Relaxed surfaces of LiPbCl3 (Cmcm)

Miller indices refer to the conventional cell with roughly a = 3.9 Å, b = 12.3 Å, c = 9.1 Å. A slab's termination, or an adsorbate's site, needn't be the most stable one. Unless it was free, the lattice is the bulk crystal's, which may come from another functional.

A (132) slab (30 Cl, 10 Li and 10 Pb atoms), relaxed in r2SCAN+rVV10:
50
Lattice="8.5108 0 0 -3.0239 10.7551 0 0 0 25.4626" pbc="T T F"
Cl 3.671 2.597 7.084
Pb 6.474 2.905 7.442
Cl -0.612 9.791 7.387
Cl 0.464 4.287 7.877
Cl 3.251 10.727 7.94
Cl 5.498 5.438 7.966
Li 2.909 4.716 8.156
Li 5.567 10.064 8.256
Cl 2.465 7.097 8.512
Pb -0.238 7.147 8.658
Pb 3.704 0.774 9.171
Cl 0.86 1.111 9.597
Cl 5.523 8.371 9.901
Cl 6.246 2.765 10.123
Li 0.368 3.382 10.273
Cl 2.902 3.811 10.42
Li 3.006 8.485 10.417
Cl 0.464 8.948 10.765
Cl -0.327 5.57 11.048
Pb 5.289 5.607 10.979
Cl 3.603 10.308 12.041
Pb -2.033 10.447 12.102
Cl 2.864 6.834 12.264
Cl 3.486 1.198 12.684
Li 6.048 1.785 12.731
Li 0.28 7.163 12.731
Cl 0.098 2.372 12.778
Cl 6.208 7.491 13.199
Pb 2.594 3.878 13.361
Cl 5.469 4.017 13.421
Cl 0.888 8.755 14.414
Pb 3.783 8.718 14.484
Cl 0.097 5.377 14.697
Li 6.066 5.84 15.045
Cl -2.341 10.515 15.042
Li 3.217 0.188 15.189
Cl 5.85 0.805 15.34
Cl 3.548 5.955 15.562
Cl 2.725 2.459 15.865
Pb -0.119 2.796 16.291
Pb 0.799 7.178 16.804
Cl -1.904 7.228 16.951
Li 3.505 4.261 17.207
Li -2.348 9.609 17.307
Cl 5.821 3.598 17.522
Cl 3.574 8.887 17.496
Cl 0.097 10.038 17.585
Pb 5.621 0.665 18.021
Cl 1.173 4.535 18.075
Cl -0.086 0.973 18.378

A (130) slab (24 Cl, 8 Li and 8 Pb atoms), relaxed in r2SCAN+rVV10:
40
Lattice="8.5108 0 0 0 9.1386 0 0 0 24.1859" pbc="T T F"
Cl 8.18 2.285 7.182
Pb 5.462 2.285 7.378
Cl 2.746 0.487 7.617
Cl 2.746 4.082 7.617
Li 0.136 0.059 8.054
Li 0.136 4.511 8.054
Cl 6.152 5.014 8.077
Cl 6.152 8.694 8.077
Cl 0.841 6.854 8.393
Pb 3.767 6.854 8.519
Pb 2.483 2.285 9.845
Cl 5.401 2.285 10.09
Cl 0.08 0.511 10.469
Cl 0.08 4.058 10.469
Li 6.023 4.629 10.583
Li 6.023 9.079 10.583
Cl 3.489 5.135 10.848
Cl 3.489 8.573 10.848
Pb 0.974 6.854 11.263
Cl 6.647 6.854 11.32
Cl 2.705 2.285 12.866
Pb 8.378 2.285 12.923
Cl 5.863 0.566 13.337
Cl 5.863 4.003 13.337
Li 3.329 0.06 13.602
Li 3.329 4.51 13.602
Cl 0.761 5.081 13.717
Cl 0.761 8.627 13.717
Cl 3.951 6.854 14.096
Pb 6.869 6.854 14.341
Pb 5.585 2.285 15.667
Cl 0 2.285 15.792
Cl 3.2 0.445 16.109
Cl 3.2 4.125 16.109
Li 0.705 4.628 16.132
Li 0.705 9.08 16.132
Cl 6.606 5.056 16.568
Cl 6.606 8.652 16.568
Pb 3.89 6.854 16.808
Cl 1.172 6.854 17.004

A (011) slab (18 Cl, 6 Li and 6 Pb atoms), relaxed in r2SCAN+rVV10:
30
Lattice="3.9454 0 0 0 15.2694 0 0 0 24.5778" pbc="T T F"
Cl 0 13.331 7.094
Cl 1.973 1.573 7.225
Li 1.973 14.442 7.814
Cl 1.973 5.349 7.932
Pb 0 3.064 8.584
Li 0 6.851 8.565
Cl 1.973 8.807 8.766
Pb 0 11.065 8.865
Cl 1.973 12.742 10.001
Cl 0 0.515 10.055
Cl 1.973 3.294 10.913
Cl 0 6.431 10.948
Cl 0 10.296 11.643
Pb 1.973 0.669 12.181
Li 0 4.331 12.289
Li 1.973 11.965 12.289
Pb 1.973 7.992 12.397
Cl 0 13.635 12.935
Cl 0 2.23 13.63
Cl 1.973 5.367 13.665
Cl 0 8.146 14.523
Cl 1.973 11.189 14.577
Pb 0 12.866 15.713
Cl 1.973 15.124 15.812
Li 0 1.81 16.013
Pb 0 5.597 15.994
Cl 1.973 3.312 16.646
Li 1.973 9.489 16.764
Cl 1.973 7.088 17.353
Cl 0 10.599 17.483

A (021) slab (36 Cl, 12 Li and 12 Pb atoms), relaxed in r2SCAN+rVV10:
60
Lattice="7.8907 0 0 1.9727 10.9966 0 0 0 29.6689" pbc="T T F"
Li 1.981 7.657 7.642
Cl 3.956 2.62 7.884
Cl 7.9 2.727 7.922
Cl 3.857 8.933 7.974
Cl 7.983 8.912 7.977
Pb 5.929 10.903 8.824
Pb 7.886 0.022 8.866
Cl 1.985 5.82 9.033
Li 2.009 3.315 9.072
Li 5.903 3.4 9.055
Cl 5.911 5.866 9.121
Cl 2.025 1.131 10.473
Cl 5.87 1.145 10.484
Pb 3.983 6.771 10.934
Pb 7.854 6.756 10.925
Cl 5.924 9.216 11.146
Cl 1.973 9.261 11.164
Cl 3.924 3.972 11.404
Cl 7.91 3.961 11.412
Li 3.912 10.555 12.368
Li 7.925 10.551 12.361
Cl 1.972 6.323 13.146
Cl 5.921 6.326 13.112
Cl 3.942 0.954 13.441
Cl 7.894 0.962 13.424
Pb 1.974 3.263 13.549
Pb 5.917 3.221 13.557
Cl 3.958 9.178 14.347
Cl 7.878 9.178 14.346
Li 3.876 6.804 14.839
Li 7.96 6.804 14.83
Cl 3.958 4.43 15.323
Cl 7.878 4.43 15.322
Pb 1.971 10.345 16.12
Pb 5.919 10.387 16.112
Cl 1.97 1.649 16.245
Cl 5.921 1.658 16.227
Cl 1.973 7.285 16.523
Cl 5.915 7.282 16.557
Li 3.911 3.057 17.308
Li 7.924 3.052 17.301
Cl 3.926 9.647 18.257
Cl 7.912 9.636 18.265
Cl 1.972 4.347 18.505
Cl 5.912 4.392 18.523
Pb 7.853 6.837 18.735
Pb 3.982 6.852 18.744
Cl 3.993 1.466 19.185
Cl 7.838 1.481 19.196
Cl 5.925 7.742 20.548
Cl 1.96 7.788 20.636
Li 5.933 10.208 20.614
Li 1.936 10.293 20.597
Pb 1.978 2.59 20.803
Pb 5.907 2.705 20.845
Cl 3.853 4.696 21.692
Cl 7.979 4.675 21.695
Cl 3.937 10.881 21.747
Cl 7.88 10.988 21.785
Li 1.964 5.951 22.027

A (110) slab (18 Cl, 6 Li and 6 Pb atoms), relaxed in r2SCAN+rVV10:
30
Lattice="6.4266 0 0 0 9.1386 0 0 0 24.649" pbc="T T F"
Cl 0.808 0.366 7.241
Cl 0.808 4.203 7.241
Pb 1.924 6.854 7.794
Cl 4.336 2.285 8.037
Li 5.273 0.186 8.784
Li 5.273 4.383 8.784
Cl 5.897 6.854 8.88
Pb 1.851 2.285 9.064
Cl 2.962 5.131 9.834
Cl 2.962 8.577 9.834
Cl 6.166 0.499 11.017
Cl 6.166 4.07 11.017
Pb 0.887 6.854 11.557
Cl 3.195 2.285 11.918
Li 4.005 0 12.325
Li 4.005 4.569 12.325
Cl 4.814 6.854 12.731
Pb 0.695 2.285 13.092
Cl 1.843 5.068 13.632
Cl 1.843 8.64 13.632
Cl 5.047 0.562 14.815
Cl 5.047 4.007 14.815
Pb 6.159 6.854 15.585
Cl 2.112 2.285 15.769
Li 2.736 4.755 15.865
Li 2.736 8.952 15.865
Cl 3.673 6.854 16.612
Pb 6.085 2.285 16.855
Cl 0.775 4.936 17.408
Cl 0.775 8.772 17.408
